Relaxed structures from a DFT study of these cases:
- the reaction [C6H5N]H* + Ru(EtCp)2 → [C6H5N]Ru(EtCp)* + EtCpH (Ru(EtCp)2 = bis(ethylcyclopentadienyl)ruthenium) at a full inhibitor layer of aniline (bound by aniline + OH* → C6H6N* + H2O; 2.7 per nm²) on amorphous TiO2 with 4.1 OH per nm²
- the reaction O-H* + Ru(EtCp)2 → O-Ru(EtCp)* + EtCpH (Ru(EtCp)2 = bis(ethylcyclopentadienyl)ruthenium) at a full inhibitor layer of aniline (bound by aniline + OH* → C6H6N* + H2O; 2.7 per nm²) on amorphous TiO2 with 4.1 OH per nm²
- bis(ethylcyclopentadienyl)ruthenium adsorbed on a full inhibitor layer of aniline (bound by aniline + OH* → C6H6N* + H2O; 2.7 per nm²) on amorphous TiO2 with 4.1 OH per nm²
- bis(ethylcyclopentadienyl)ruthenium adsorbed on a full inhibitor layer of aniline (bound by aniline + OH* → C6H6N* + H2O; 2.7 per nm²), less one molecule per cell, on amorphous TiO2 with 4.1 OH per nm²
- the reaction O-H* + Ru(EtCp)2 → O-Ru(EtCp)* + EtCpH (Ru(EtCp)2 = bis(ethylcyclopentadienyl)ruthenium) at a full inhibitor layer of aniline (bound by aniline + OH* → C6H6N* + H2O; 2.7 per nm²), less one molecule per cell, on amorphous TiO2 with 4.1 OH per nm²
- the reaction [C6H5N]H* + Ru(EtCp)2 → [C6H5N]Ru(EtCp)* + EtCpH (Ru(EtCp)2 = bis(ethylcyclopentadienyl)ruthenium) at a full inhibitor layer of aniline (bound by aniline + OH* → C6H6N* + H2O; 2.7 per nm²), less one molecule per cell, on amorphous TiO2 with 4.1 OH per nm²

They can include metastable forms and reference structures, such as a clean host or a free molecule. Learned potentials proposed many of the starting structures, and made any amorphous part.

A slab (C32H39N3O72RuTi36), relaxed in r2SCAN+rVV10 with the first 47 atoms held:
183
Lattice="13 0 0 -6.5 11.2583 0 0 0 32.5" pbc="T T F"
O 7.145 3.862 6
O -3.152 5.491 6.403
O 4.19 3.112 6.476
O 3.922 0.177 6.751
Ti 8.773 4.061 6.781
O -2.293 8.465 6.923
O 9.6 2.466 7.042
Ti 5.65 3.967 7.07
Ti -2.344 6.75 7.476
Ti 3.905 1.723 7.724
O 5.365 5.664 7.66
Ti -2.189 10.043 7.885
O -0.652 6.258 7.987
Ti 9.406 1.253 8.396
O 8.118 4.448 8.43
O 4.618 8.38 8.356
O 4.009 11.092 8.418
O 5.609 2.754 8.466
O 7.615 0.843 8.588
O 2.293 1.978 8.579
O -0.467 9.516 8.633
O -3.709 9.711 8.83
Ti 5.281 6.845 9.042
O 4.681 0.531 9.054
O -3.212 6.684 9.059
O 7.301 7.459 9.077
O 1.489 4.777 9.332
O 6.505 10.214 9.358
Ti 4.756 9.804 9.48
Ti 6.247 1.338 9.596
Ti 8.244 5.801 9.605
Ti 0.101 5.889 9.558
Ti -5.105 9.102 9.731
O 9.809 2.031 9.945
O 3.756 6.204 9.909
Ti 1.299 1.832 10.098
Ti 0.307 9.35 10.187
O 2.165 9.78 10.227
O -0.526 1.768 10.281
O 6.402 5.481 10.282
O 0.693 7.411 10.531
Ti 2.87 4.807 10.566
O -1.097 5.112 10.661
O 4.293 3.589 10.766
O 5.373 8.192 10.752
O -0.17 11.157 10.923
O 1.778 0.325 10.963
O 6.782 2.569 11.077
Ti 10.991 1.427 11.201
O 8.905 5.035 11.155
O 1.797 3.108 11.303
O -1.382 8.975 11.27
O 4.39 10.725 11.283
Ti 5.809 4.256 11.442
O -4.385 8.756 11.425
Ti -2.45 4.946 11.837
Ti 2.665 10.129 11.956
O 1.96 5.501 12.122
O 8.775 0.722 12.168
O 10.7 3.051 12.157
Ti 1.504 7.302 12.31
Ti -2.834 8.577 12.33
O 4.685 5.587 12.372
Ti 5.073 7.506 12.362
O 3.122 8.124 12.354
O 0.94 9.341 12.436
O -2.443 6.758 12.529
Ti -0.751 10.397 12.638
Ti 2.153 0.082 12.721
Ti 7.453 1.839 12.685
O -2.7 10.599 12.72
O 6.796 7 12.987
O 11.928 1.196 13.12
Ti 1.868 3.455 13.167
O 6.331 3.883 13.318
O 6.27 0.73 13.476
O 2.226 1.696 13.457
O 5.416 8.953 13.512
O -5.614 10.361 13.605
O -2.228 4.742 13.798
Ti -1.464 2.995 13.895
O 0.263 3.651 13.939
O 0.545 6.937 13.904
O -1.178 9.131 13.94
Ti 5.412 10.801 13.94
Ti 7.289 8.37 14.033
O 8.371 2.601 14.148
H 0.378 6.002 14.108
O -3.799 8.171 14.055
O 3.442 10.473 14.057
Ti 4.758 4.937 14.19
O 3.232 4.019 14.25
Ti -2.943 6.431 14.413
O 4.3 6.649 14.692
H 7.097 0.405 14.964
Ti 7.472 4.165 15.047
O 8.514 5.61 15.003
H 0.997 1.636 15.223
O 10.772 2.412 15.408
Ti -0.45 8.282 15.378
O -1.662 6.866 15.549
O 1.3 8.957 15.53
O 7.831 0.379 15.61
O 5.858 4.678 15.68
O 6.71 8.012 15.698
Ti 2.661 10.074 15.664
Ti 9.044 1.899 15.831
N 5.806 10.961 15.788
Ti 4.986 7.517 16.141
C 1.166 1.193 16.19
H 5.329 10.174 16.236
H 2.22 5.001 16.533
O 3.957 8.973 16.453
C 0.306 0.182 16.622
H 2.904 2.367 16.602
O 8.147 3.235 16.551
H -3.534 8.235 16.554
O 9.715 0.354 16.926
H 0.078 3.42 16.935
N -1.104 9.306 16.89
C 2.235 1.597 16.972
C 1.32 5.273 17.066
H 10.654 0.393 17.153
H -0.398 9.96 17.217
C 0.178 4.439 17.274
H 10.161 4.899 17.532
H 5.436 5.577 17.571
C -3.272 8.439 17.582
C 1.055 6.54 17.682
H 1.74 7.375 17.729
N 5.104 6.52 17.765
C -2.069 9.098 17.867
C -6.009 10.892 17.9
H 11.151 2.61 17.969
C -0.797 5.172 18.023
C 2.438 1.022 18.221
C -0.246 6.466 18.285
H 6.334 10.102 18.254
C -2.173 4.712 18.385
H 7.957 7.53 18.353
C -4.13 8.059 18.601
C 1.547 0.062 18.688
H 3.277 1.323 18.835
C 10.753 3.239 18.77
H -0.738 7.245 18.844
H 4.176 8.736 18.899
H 9.723 2.937 18.967
C 5.236 6.876 19.097
Ru 1.026 4.995 19.217
H -2.552 5.337 19.2
C -1.824 9.473 19.2
H -0.91 10.01 19.439
H 6.323 5.097 19.63
C 4.714 8.086 19.579
H -1.645 3.041 19.659
H 3.573 3.653 19.725
H -4.805 10.872 19.661
C -3.84 8.364 19.928
C 5.91 6.032 19.994
H 1.295 2.282 20.23
C 2.699 4.03 20.235
C -2.697 9.106 20.213
C 1.497 3.304 20.504
C 2.534 5.352 20.748
H 3.256 6.151 20.7
H -4.515 8.057 20.718
C 4.859 8.43 20.915
C 0.601 4.181 21.189
H -1.305 6.587 21.225
H -2.47 9.384 21.236
C 1.236 5.455 21.339
C 6.045 6.385 21.328
H 4.438 9.363 21.271
H -0.391 3.926 21.529
H 1.021 7.556 21.494
C 5.52 7.584 21.801
H 6.563 5.715 22.004
C 0.7 6.664 22.041
C -0.815 6.663 22.197
H -1.159 7.579 22.681
H -1.147 5.823 22.81
H 5.623 7.854 22.845
H 1.171 6.733 23.029

A slab (C32H39N3O72RuTi36), relaxed in r2SCAN+rVV10 with the first 47 atoms held:
183
Lattice="13 0 0 -6.5 11.2583 0 0 0 32.5" pbc="T T F"
O 7.145 3.862 6
O -3.152 5.491 6.403
O 4.19 3.112 6.476
O 3.922 0.177 6.751
Ti 8.773 4.061 6.781
O -2.293 8.465 6.923
O 9.6 2.466 7.042
Ti 5.65 3.967 7.07
Ti -2.344 6.75 7.476
Ti 3.905 1.723 7.724
O 5.365 5.664 7.66
Ti -2.189 10.043 7.885
O -0.652 6.258 7.987
Ti 9.406 1.253 8.396
O 8.118 4.448 8.43
O 4.618 8.38 8.356
O 4.009 11.092 8.418
O 5.609 2.754 8.466
O 7.615 0.843 8.588
O 2.293 1.978 8.579
O -0.467 9.516 8.633
O -3.709 9.711 8.83
Ti 5.281 6.845 9.042
O 4.681 0.531 9.054
O -3.212 6.684 9.059
O 7.301 7.459 9.077
O 1.489 4.777 9.332
O 6.505 10.214 9.358
Ti 4.756 9.804 9.48
Ti 6.247 1.338 9.596
Ti 8.244 5.801 9.605
Ti 0.101 5.889 9.558
Ti -5.105 9.102 9.731
O 9.809 2.031 9.945
O 3.756 6.204 9.909
Ti 1.299 1.832 10.098
Ti 0.307 9.35 10.187
O 2.165 9.78 10.227
O -0.526 1.768 10.281
O 6.402 5.481 10.282
O 0.693 7.411 10.531
Ti 2.87 4.807 10.566
O -1.097 5.112 10.661
O 4.293 3.589 10.766
O 5.373 8.192 10.752
O -0.17 11.157 10.923
O 1.778 0.325 10.963
O 6.786 2.584 11.06
Ti 10.99 1.428 11.199
O 8.916 5.051 11.161
O 1.806 3.088 11.329
O -1.374 8.974 11.309
O 4.393 10.735 11.272
Ti 5.801 4.263 11.444
O -4.395 8.705 11.412
Ti -2.443 4.953 11.849
Ti 2.669 10.141 11.96
O 1.957 5.513 12.103
O 8.772 0.723 12.158
O 10.705 3.052 12.167
O 4.676 5.604 12.34
Ti 1.523 7.306 12.286
O 3.133 8.139 12.333
Ti -2.866 8.568 12.322
Ti 5.071 7.517 12.376
O 0.94 9.349 12.442
O -2.416 6.765 12.547
Ti -0.759 10.403 12.64
Ti 2.15 0.092 12.734
Ti 7.443 1.843 12.661
O -2.715 10.57 12.734
O 6.798 6.973 13.008
O 11.967 1.195 13.121
Ti 1.859 3.424 13.196
O 6.295 3.902 13.321
O 6.221 0.766 13.436
O 5.469 8.96 13.529
O 2.154 1.668 13.567
O -5.56 10.319 13.599
O -2.198 4.754 13.809
Ti -1.468 2.997 13.901
O 0.25 3.692 13.943
O 0.509 6.9 13.852
H 0.264 5.966 13.961
O 3.495 10.474 13.997
Ti 5.468 10.818 13.951
O 8.355 2.632 14.088
O -3.78 8.173 14.059
Ti 7.295 8.322 14.064
O -1.116 9.25 14.072
O 3.225 4.032 14.234
Ti 4.733 4.994 14.172
Ti -2.905 6.446 14.44
O 4.254 6.719 14.572
H 7.08 0.333 14.864
Ti 7.453 4.203 15.016
O 8.564 5.599 15.015
Ti -0.304 8.25 15.316
O 10.711 2.401 15.38
O 1.498 8.799 15.423
O 7.848 0.302 15.469
H 0.936 1.84 15.463
O 5.886 4.864 15.64
O -1.623 6.904 15.563
Ti 2.73 10.053 15.604
O 6.715 7.931 15.732
Ti 8.98 1.866 15.767
N 5.833 11.01 15.789
Ti 4.956 7.476 16.11
H 5.455 10.152 16.203
H -3.153 8.991 16.273
O 4.049 8.996 16.406
C 0.643 1.673 16.489
O 8.05 3.178 16.487
C -0.161 0.569 16.786
O 9.635 0.347 16.905
H -2.387 4.53 16.971
N -0.6 9.145 17.011
H 1.719 3.357 17.247
H 10.52 0.424 17.292
C -3.001 9.342 17.287
C 1.097 2.504 17.499
H 2.115 7.43 17.483
H 0.259 9.404 17.485
N 4.588 6.493 17.699
H -5.085 9.566 17.675
H 7.736 6.851 17.836
C -1.696 9.476 17.784
C -2.169 4.59 18.026
H 5.347 5.862 17.952
C 12.536 0.295 18.133
C -4.085 9.684 18.077
H 6.99 4.271 18.17
H -1.493 6.704 18.275
H 5.47 10.66 18.386
C 2.396 7.167 18.497
C -1.684 5.738 18.719
C 3.675 6.642 18.736
C 0.768 2.25 18.827
H 10.346 2.53 18.769
C 7.692 6.316 18.774
C 10.68 3.537 18.977
C 7.292 4.951 18.952
C -0.004 1.137 19.135
C -1.519 9.97 19.087
H 6.451 2.187 19.221
H 0.502 7.706 19.334
C -3.901 10.172 19.367
Ru 9.37 5.174 19.535
C 1.494 7.319 19.539
H -0.511 10.087 19.474
H 1.112 2.915 19.61
H 8.145 2.011 19.68
C -2.611 10.314 19.865
C 4.012 6.256 20.042
H -4.755 10.442 19.974
C 7.131 2.108 20.072
C -1.532 5.389 20.095
C 8.05 6.835 20.055
H -0.254 0.916 20.166
H 5.001 5.856 20.235
C -1.923 4.02 20.265
C 7.411 4.616 20.341
H 8.41 7.832 20.252
H 6.877 1.195 20.612
C 1.84 6.951 20.836
H -1.186 6.05 20.874
H -2.453 10.698 20.867
C 7.025 3.323 20.988
C 7.881 5.79 21.014
C 3.101 6.414 21.076
H 10.426 2.39 21.449
H 5.991 3.407 21.351
C -1.849 3.207 21.519
H -0.859 2.734 21.572
H 1.132 7.07 21.647
H 7.647 3.177 21.877
H 8.066 5.871 22.075
H 3.382 6.116 22.08
C -2.081 4.003 22.797
H 9.943 4.49 22.771
H -1.325 4.78 22.921
H 10.964 3.355 23.674

A slab (C32H39N3O72RuTi36), relaxed in r2SCAN+rVV10 with the first 47 atoms held:
183
Lattice="13 0 0 -6.5 11.2583 0 0 0 32.5" pbc="T T F"
O 7.145 3.862 6
O -3.152 5.491 6.403
O 4.19 3.112 6.476
O 3.922 0.177 6.751
Ti 8.773 4.061 6.781
O -2.293 8.465 6.923
O 9.6 2.466 7.042
Ti 5.65 3.967 7.07
Ti -2.344 6.75 7.476
Ti 3.905 1.723 7.724
O 5.365 5.664 7.66
Ti -2.189 10.043 7.885
O -0.652 6.258 7.987
Ti 9.406 1.253 8.396
O 8.118 4.448 8.43
O 4.618 8.38 8.356
O 4.009 11.092 8.418
O 5.609 2.754 8.466
O 7.615 0.843 8.588
O 2.293 1.978 8.579
O -0.467 9.516 8.633
O -3.709 9.711 8.83
Ti 5.281 6.845 9.042
O 4.681 0.531 9.054
O -3.212 6.684 9.059
O 7.301 7.459 9.077
O 1.489 4.777 9.332
O 6.505 10.214 9.358
Ti 4.756 9.804 9.48
Ti 6.247 1.338 9.596
Ti 8.244 5.801 9.605
Ti 0.101 5.889 9.558
Ti -5.105 9.102 9.731
O 9.809 2.031 9.945
O 3.756 6.204 9.909
Ti 1.299 1.832 10.098
Ti 0.307 9.35 10.187
O 2.165 9.78 10.227
O -0.526 1.768 10.281
O 6.402 5.481 10.282
O 0.693 7.411 10.531
Ti 2.87 4.807 10.566
O -1.097 5.112 10.661
O 4.293 3.589 10.766
O 5.373 8.192 10.752
O -0.17 11.157 10.923
O 1.778 0.325 10.963
O 6.782 2.57 11.077
Ti 10.99 1.429 11.204
O 8.906 5.035 11.154
O 1.801 3.095 11.32
O -1.381 8.977 11.264
O 4.393 10.726 11.289
Ti 5.808 4.256 11.443
O -4.379 8.762 11.421
Ti -2.451 4.946 11.839
Ti 2.663 10.128 11.959
O 1.953 5.505 12.116
O 8.774 0.724 12.166
O 10.699 3.053 12.16
Ti 1.501 7.295 12.309
O 3.116 8.121 12.35
Ti -2.827 8.577 12.329
O 4.678 5.581 12.371
Ti 5.064 7.5 12.357
O 0.938 9.347 12.441
O -2.443 6.759 12.526
Ti -0.751 10.405 12.633
Ti 2.145 0.067 12.714
Ti 7.456 1.843 12.686
O -2.697 10.61 12.716
O 6.79 6.987 12.974
O 11.928 1.203 13.117
Ti 1.852 3.419 13.187
O 6.332 3.884 13.317
O 6.269 0.733 13.475
O 2.16 1.659 13.509
O 5.406 8.935 13.515
O -5.621 10.337 13.579
O -2.238 4.744 13.803
Ti -1.468 2.998 13.904
O 0.534 6.925 13.904
O -1.191 9.126 13.925
Ti 5.42 10.799 13.918
O 0.25 3.662 13.955
O -3.811 8.172 14.043
Ti 7.277 8.351 14.025
O 3.442 10.47 14.047
H 0.377 5.988 14.104
O 8.372 2.601 14.15
O 3.244 3.983 14.222
Ti 4.752 4.931 14.188
Ti -2.961 6.435 14.41
O 4.287 6.637 14.695
H 7.097 0.403 14.957
Ti 7.465 4.163 15.047
O 8.497 5.614 15
Ti -0.444 8.276 15.35
H 1.476 1.233 15.441
O 10.768 2.416 15.42
O -1.691 6.893 15.544
O 1.311 8.941 15.521
O 7.833 0.375 15.601
O 5.85 4.671 15.68
O 6.705 7.993 15.691
Ti 2.654 10.076 15.653
Ti 9.042 1.9 15.836
N 5.806 10.949 15.751
Ti 4.979 7.517 16.137
H 5.218 10.203 16.142
C 1.319 0.877 16.448
H -3.559 8.509 16.431
O 3.957 8.98 16.447
O 8.142 3.234 16.552
C 0.201 0.088 16.736
H 2.481 4.467 16.682
O 9.698 0.351 16.937
N -1.052 9.296 16.886
H 0.165 3.155 17.069
C 1.568 4.895 17.069
H 10.614 0.394 17.242
H 3.111 1.764 17.199
H -2.651 4.925 17.212
C 0.333 4.203 17.27
H -0.301 9.865 17.265
C 2.235 1.175 17.446
C 1.382 6.255 17.477
H 2.135 7.031 17.47
C -3.308 8.602 17.478
H 5.478 5.607 17.589
C -0.625 5.117 17.813
N 5.094 6.534 17.768
C -2.044 9.094 17.837
C 0.03 6.387 17.944
H 11.093 2.666 18.063
C -2.058 4.828 18.132
H 7.806 7.864 18.145
C 6.498 10.91 18.056
H 5.65 10.272 18.291
H -0.423 7.269 18.368
C -4.23 8.254 18.451
C 2.04 0.724 18.747
C 10.711 3.445 18.729
H -2.433 5.603 18.808
H 9.647 3.264 18.894
H 3.928 8.636 18.896
C -5.592 11.234 19.049
C 5.196 6.912 19.098
Ru 1.053 4.958 19.188
C -1.779 9.312 19.2
H 2.767 0.942 19.518
H -0.812 9.711 19.493
H 6.467 5.263 19.64
C 4.545 8.06 19.576
H -1.76 3.34 19.678
C -3.938 8.42 19.802
C 5.958 6.152 19.999
H 3.211 3.234 20.131
H -5.751 10.865 20.055
C -2.715 8.975 20.167
C 2.415 3.866 20.494
H 0.666 2.468 20.622
H -4.667 8.143 20.554
H 3.4 5.87 20.664
C 1.068 3.461 20.758
C 2.516 5.262 20.772
C 4.665 8.433 20.906
H 1.457 7.833 20.975
C 0.345 4.613 21.205
C 1.235 5.738 21.202
H -2.48 9.135 21.213
C 6.064 6.531 21.328
H 4.148 9.32 21.257
H -0.699 4.646 21.481
H -0.147 7.326 21.485
C 0.922 7.136 21.629
C 5.423 7.675 21.794
H 6.655 5.925 22.006
H 5.508 7.967 22.833
C 1.318 7.395 23.084
H 2.389 7.238 23.22
H 1.082 8.419 23.381
H 0.792 6.715 23.757

A slab (C18H21N3O72Ti36), relaxed in r2SCAN+rVV10 with the first 47 atoms held:
150
Lattice="13 0 0 -6.5 11.2583 0 0 0 30" pbc="T T F"
O 7.145 3.862 6
O -3.152 5.491 6.403
O 4.19 3.112 6.476
O 3.922 0.177 6.751
Ti 8.773 4.061 6.781
O -2.293 8.465 6.923
O 9.6 2.466 7.042
Ti 5.65 3.967 7.07
Ti -2.344 6.75 7.475
Ti 3.905 1.723 7.724
O 5.365 5.664 7.66
Ti -2.189 10.043 7.885
O -0.652 6.258 7.987
Ti 9.406 1.253 8.396
O 8.118 4.448 8.43
O 4.618 8.38 8.356
O 4.009 11.092 8.418
O 5.609 2.754 8.466
O 7.615 0.843 8.588
O 2.293 1.978 8.579
O -0.467 9.516 8.633
O -3.709 9.711 8.83
Ti 5.281 6.845 9.042
O 4.681 0.531 9.054
O -3.212 6.684 9.059
O 7.301 7.459 9.077
O 1.489 4.777 9.332
O 6.505 10.214 9.357
Ti 4.756 9.804 9.48
Ti 6.247 1.338 9.596
Ti 8.244 5.801 9.605
Ti 0.101 5.889 9.558
Ti -5.105 9.102 9.731
O 9.809 2.031 9.945
O 3.756 6.204 9.909
Ti 1.299 1.832 10.098
Ti 0.307 9.35 10.187
O 2.165 9.78 10.227
O -0.526 1.768 10.281
O 6.402 5.481 10.282
O 0.693 7.411 10.531
Ti 2.87 4.807 10.566
O -1.097 5.112 10.661
O 4.293 3.589 10.766
O 5.373 8.192 10.752
O -0.17 11.157 10.923
O 1.778 0.325 10.963
O 6.782 2.574 11.072
Ti 10.989 1.422 11.196
O 8.9 5.041 11.158
O 1.806 3.092 11.324
O -1.37 8.973 11.3
O 4.388 10.726 11.274
Ti 5.807 4.258 11.443
O -4.385 8.727 11.418
Ti -2.456 4.95 11.834
Ti 2.664 10.143 11.959
O 10.7 3.048 12.143
O 1.961 5.511 12.105
O 8.775 0.727 12.168
Ti 1.525 7.308 12.29
Ti -2.846 8.575 12.328
O 4.69 5.596 12.367
Ti 5.078 7.515 12.368
O 3.135 8.134 12.352
O 0.946 9.346 12.445
O -2.425 6.759 12.538
Ti 2.149 0.096 12.731
Ti 7.446 1.847 12.683
Ti -0.752 10.401 12.651
O -2.71 10.593 12.724
O 6.806 6.996 12.981
O 11.935 1.189 13.12
Ti 1.848 3.427 13.188
O 6.324 3.882 13.321
O 6.257 0.748 13.469
O 5.442 8.966 13.516
O 2.135 1.676 13.552
O -5.588 10.34 13.592
O -2.27 4.729 13.786
Ti -1.482 2.998 13.88
O 0.226 3.713 13.914
O 0.555 6.925 13.88
H 0.304 5.993 13.992
Ti 7.308 8.358 14.025
O -1.146 9.212 14.024
O 3.467 10.479 14.048
Ti 5.439 10.814 13.964
O 8.368 2.608 14.139
O -3.774 8.173 14.058
O 3.225 4.021 14.227
Ti 4.752 4.942 14.183
Ti -2.929 6.426 14.423
O 4.306 6.661 14.67
H 7.087 0.362 14.99
O 8.518 5.61 15.012
Ti 7.47 4.172 15.057
Ti -0.369 8.239 15.342
O 10.761 2.417 15.393
O -1.584 6.805 15.5
O 7.849 0.339 15.599
H 0.513 2.193 15.59
O 1.38 8.878 15.557
O 5.857 4.72 15.675
O 6.739 8.01 15.695
Ti 2.712 10.053 15.659
Ti 9.033 1.883 15.807
N 5.903 11.022 15.798
Ti 5.018 7.492 16.136
H 5.598 10.134 16.205
C 0.909 1.591 16.392
O 4.05 8.988 16.41
O 8.133 3.209 16.543
H -3.458 8.283 16.484
C 0.402 0.308 16.609
O 9.785 0.35 16.867
H 10.752 0.385 16.951
H 2.307 3.087 16.997
N -0.936 8.971 17.043
C 1.92 2.093 17.194
C -3.209 8.244 17.535
H -0.176 9.463 17.504
H 5.328 5.565 17.654
C -5.586 10.81 17.674
N 5.097 6.546 17.794
H 7.037 9.809 17.851
C -1.938 8.662 17.955
H 7.876 7.491 18.099
C 2.436 1.331 18.237
C 1.925 0.059 18.474
C -4.16 7.835 18.456
H 4.66 8.987 18.764
H 3.23 1.724 18.86
C 5.228 6.941 19.119
C -1.693 8.742 19.337
H -4.177 10.702 19.272
C 4.992 8.269 19.505
H -0.72 9.08 19.681
H 5.824 4.993 19.812
C -3.898 7.889 19.821
C 5.635 6.023 20.099
C -2.662 8.366 20.253
H 8.347 7.581 20.534
C 5.173 8.66 20.822
H 4.995 9.694 21.095
H -2.446 8.432 21.313
C 5.803 6.424 21.415
C 5.579 7.745 21.788
H 6.118 5.697 22.155
H 5.718 8.057 22.815

A slab (C18H21N3O72Ti36), relaxed in r2SCAN+rVV10 with the first 47 atoms held:
150
Lattice="13 0 0 -6.5 11.2583 0 0 0 30" pbc="T T F"
O 7.145 3.862 6
O -3.152 5.491 6.403
O 4.19 3.112 6.476
O 3.922 0.177 6.751
Ti 8.773 4.061 6.781
O -2.293 8.465 6.923
O 9.6 2.466 7.042
Ti 5.65 3.967 7.07
Ti -2.344 6.75 7.475
Ti 3.905 1.723 7.724
O 5.365 5.664 7.66
Ti -2.189 10.043 7.885
O -0.652 6.258 7.987
Ti 9.406 1.253 8.396
O 8.118 4.448 8.43
O 4.618 8.38 8.356
O 4.009 11.092 8.418
O 5.609 2.754 8.466
O 7.615 0.843 8.588
O 2.293 1.978 8.579
O -0.467 9.516 8.633
O -3.709 9.711 8.83
Ti 5.281 6.845 9.042
O 4.681 0.531 9.054
O -3.212 6.684 9.059
O 7.301 7.459 9.077
O 1.489 4.777 9.332
O 6.505 10.214 9.357
Ti 4.756 9.804 9.48
Ti 6.247 1.338 9.596
Ti 8.244 5.801 9.605
Ti 0.101 5.889 9.558
Ti -5.105 9.102 9.731
O 9.809 2.031 9.945
O 3.756 6.204 9.909
Ti 1.299 1.832 10.098
Ti 0.307 9.35 10.187
O 2.165 9.78 10.227
O -0.526 1.768 10.281
O 6.402 5.481 10.282
O 0.693 7.411 10.531
Ti 2.87 4.807 10.566
O -1.097 5.112 10.661
O 4.293 3.589 10.766
O 5.373 8.192 10.752
O -0.17 11.157 10.923
O 1.778 0.325 10.963
O 6.781 2.55 11.13
Ti 10.98 1.436 11.202
O 8.895 5.037 11.157
O -1.382 8.975 11.249
O 1.809 3.093 11.319
O 4.398 10.74 11.258
Ti 5.814 4.23 11.434
O -4.388 8.81 11.441
Ti -2.456 4.967 11.831
Ti 2.676 10.158 11.946
O 1.947 5.505 12.103
O 8.823 0.747 12.178
O 10.691 3.065 12.159
O 4.655 5.596 12.306
Ti 1.52 7.303 12.275
O 3.123 8.127 12.295
Ti -2.808 8.614 12.317
Ti 5.067 7.509 12.36
O 0.932 9.347 12.434
O -2.462 6.784 12.506
Ti -0.709 10.457 12.642
Ti 2.158 0.083 12.729
O -2.663 10.661 12.713
Ti 7.513 1.856 12.78
O 6.788 6.958 12.99
O 11.91 1.197 13.158
Ti 1.84 3.433 13.186
O 6.204 3.886 13.361
O 5.503 8.984 13.448
O 2.15 1.672 13.533
O 6.395 0.657 13.574
O -5.566 10.376 13.695
O -2.19 4.791 13.776
O 0.499 6.855 13.845
Ti -1.502 3.034 13.898
O 0.231 3.693 13.926
H 0.248 5.921 13.934
O -1.23 9.116 13.922
O 3.498 10.366 13.903
Ti 5.466 10.809 13.938
O -3.799 8.187 14.048
Ti 7.297 8.325 14.03
Ti 4.68 5.012 14.114
O 8.328 2.681 14.182
O 3.18 4.044 14.257
Ti -2.939 6.472 14.404
O 4.205 6.767 14.501
Ti 7.394 4.252 15.01
O 8.559 5.598 14.965
Ti -0.371 8.209 15.204
O 1.46 8.814 15.249
H 0.812 1.686 15.328
O 10.717 2.542 15.43
O -1.649 6.892 15.545
Ti 2.831 9.824 15.49
H 7.518 0.242 15.575
O 5.833 5.11 15.589
O 6.704 7.93 15.685
N 5.601 10.985 15.835
O 8.403 0.264 15.982
H -3.049 9.458 15.962
Ti 5.02 7.267 16.08
Ti 9.115 2.115 16.223
H 5.353 10.095 16.273
C 0.552 1.597 16.373
O 4.04 8.798 16.407
O 7.855 3.352 16.546
C -0.308 0.572 16.771
N -0.596 9.135 16.897
H 1.774 3.244 16.974
C -2.983 9.497 17.043
C 1.111 2.453 17.308
H -5.079 9.782 17.312
H 0.242 9.205 17.464
H 5.008 5.368 17.646
N 4.624 6.306 17.709
C -1.731 9.361 17.659
C -4.121 9.693 17.808
O 9.766 1.787 17.855
C 12.446 0.39 18.142
H 10.694 1.652 18.101
H 5.313 10.828 18.466
C 0.836 2.295 18.662
H 3.582 8.57 18.684
C 3.791 6.437 18.813
C 0.014 1.25 19.073
C -1.655 9.454 19.058
C 3.287 7.68 19.223
C -4.04 9.777 19.194
H 3.827 4.332 19.264
H 1.268 2.972 19.388
H -0.691 9.344 19.543
C 3.432 5.3 19.557
C -2.798 9.662 19.812
H -4.933 9.935 19.786
H -0.189 1.1 20.127
C 2.438 7.771 20.315
H 2.068 8.745 20.617
C 2.588 5.405 20.651
H -2.72 9.726 20.891
C 2.074 6.639 21.036
H 2.333 4.514 21.213
H 1.412 6.717 21.889
